Relaxed surfaces of Mo6Se7 (R3)

Miller indices refer to the conventional cell with roughly a = 9.7 Å, c = 11.2 Å. A slab's termination, or an adsorbate's site, needn't be the most stable one. Unless it was free, the lattice is the bulk crystal's, which may come from another functional.

A (10-11) slab (12 Mo and 14 Se atoms), relaxed in RPBE with the first 17 atoms held:
26
Lattice="6.8212 0 0 -0.1142 6.8203 0 0 0 26.5739" pbc="T T F"
Se 1.621 3.987 5.929
Mo 3.499 2.681 6.86
Se 2.303 0.455 6.955
Se 5.656 1.536 7.607
Mo 2.641 4.89 8.118
Mo 1.292 2.542 8.236
Mo 4.848 3.595 8.966
Mo 3.467 1.312 9.182
Se 0.443 4.748 9.396
Se 3.945 5.711 10.205
Mo 2.514 3.51 10.421
Se 1.266 1.287 10.468
Se 4.74 2.372 11.215
Se 1.523 4.085 12.859
Mo 3.629 2.847 13.627
Se 2.407 0.597 13.809
Se 5.759 1.619 14.53
Mo 2.787 4.988 14.947
Mo 1.387 2.652 15.074
Mo 5.013 3.676 15.834
Mo 3.596 1.449 16.018
Se 0.559 4.866 16.301
Se 4.048 5.832 17.041
Mo 2.641 3.63 17.202
Se 1.379 1.466 17.364
Se 4.746 2.57 18.096

A (10-11) slab with N added as an adsorbate (12 Mo, 1 N and 14 Se atoms), relaxed in RPBE with the first 17 atoms held:
27
Lattice="6.8212 0 0 -0.1142 6.8203 0 0 0 26.5739" pbc="T T F"
Se 4.746 2.574 5.991
Se 1.37 1.475 6.719
Mo 2.638 3.638 6.883
Se 4.045 5.843 7.026
Se 0.552 4.873 7.791
Mo 3.59 1.457 8.059
Mo 5.002 3.691 8.254
Mo 1.368 2.652 9.009
Mo 2.786 5.025 9.121
Se 5.759 1.619 9.544
Se 2.407 0.597 10.265
Mo 3.629 2.847 10.447
Se 1.523 4.085 11.215
Se 4.74 2.372 12.859
Se 1.266 1.287 13.606
Mo 2.514 3.51 13.653
Se 3.945 5.711 13.869
Se 0.437 4.719 14.548
Mo 3.444 1.326 14.935
Mo 4.981 3.597 15.143
Mo 1.223 2.518 15.827
Mo 2.568 4.928 16.079
Se 5.581 1.409 16.401
N 4.335 4.542 16.622
Se 2.138 0.472 17.137
Mo 3.463 2.669 17.221
Se 1.313 3.826 18.045
